Relaxed surfaces of AsTe5 (Cmmm)

Miller indices refer to the conventional cell with roughly a = 4.3 Å, b = 14.4 Å, c = 6.1 Å. A slab's termination, or an adsorbate's site, needn't be the most stable one. Unless it was free, the lattice is the bulk crystal's, which may come from another functional.

A (130) slab with O added as an adsorbate (As3OTe15), relaxed in RPBE with the first 11 atoms held:
19
Lattice="6.2767 0 0 0 9.5806 0 0 0 21.0552" pbc="T T F"
Te 0 5.722 5.941
Te 3.138 2.935 6.123
Te 3.138 9.445 6.239
Te 3.138 6.003 6.311
Te 0 9.322 6.343
As 0 3.007 6.39
Te 0 2.969 9.067
Te 3.138 3.154 9.24
As 0 0 9.278
Te 3.138 0 9.278
Te 3.138 6.427 9.315
Te 0.037 6.657 9.433
As 0.346 6.147 12.177
Te 3.029 3.285 12.276
Te 2.978 0.038 12.437
Te 6.104 0.183 12.446
Te 2.997 6.62 12.527
Te 6.179 3.064 12.584
O 5.859 7.463 12.991

A (130) slab with O added as an adsorbate (As3OTe15), relaxed in RPBE with the first 11 atoms held:
19
Lattice="6.2767 0 0 0 9.5806 0 0 0 21.0552" pbc="T T F"
Te 0 5.722 5.941
Te 3.138 2.935 6.123
Te 3.138 9.445 6.239
Te 3.138 6.003 6.311
Te 0 9.322 6.343
As 0 3.007 6.39
Te 0 2.969 9.067
Te 3.138 3.154 9.24
As 0 0 9.278
Te 3.138 0 9.278
Te 3.138 6.427 9.315
Te 0 6.631 9.474
As 0 6.776 12.129
Te 0 0.258 12.241
Te 3.138 3.555 12.232
Te 3.138 0.204 12.339
Te 3.138 6.74 12.429
Te 0 3.867 12.644
O 0 3.949 14.481

A (130) slab with CO added as an adsorbate (As3COTe15), relaxed in RPBE with the first 11 atoms held:
20
Lattice="6.2767 0 0 0 9.5806 0 0 0 21.0552" pbc="T T F"
Te 0 5.722 5.941
Te 3.138 2.935 6.123
Te 3.138 9.445 6.239
Te 3.138 6.003 6.311
Te 0 9.322 6.343
As 0 3.007 6.39
Te 0 2.969 9.067
Te 3.138 3.154 9.24
As 0 0 9.278
Te 3.138 0 9.278
Te 3.138 6.427 9.315
Te 0.046 6.59 9.419
As 0.158 6.505 12.142
Te 6.206 0.227 12.242
Te 3.114 3.478 12.257
Te 3.025 0.152 12.381
Te 2.852 6.678 12.546
Te 0.064 3.742 12.559
C 5.996 8.024 16.814
O 0.758 7.562 16.903
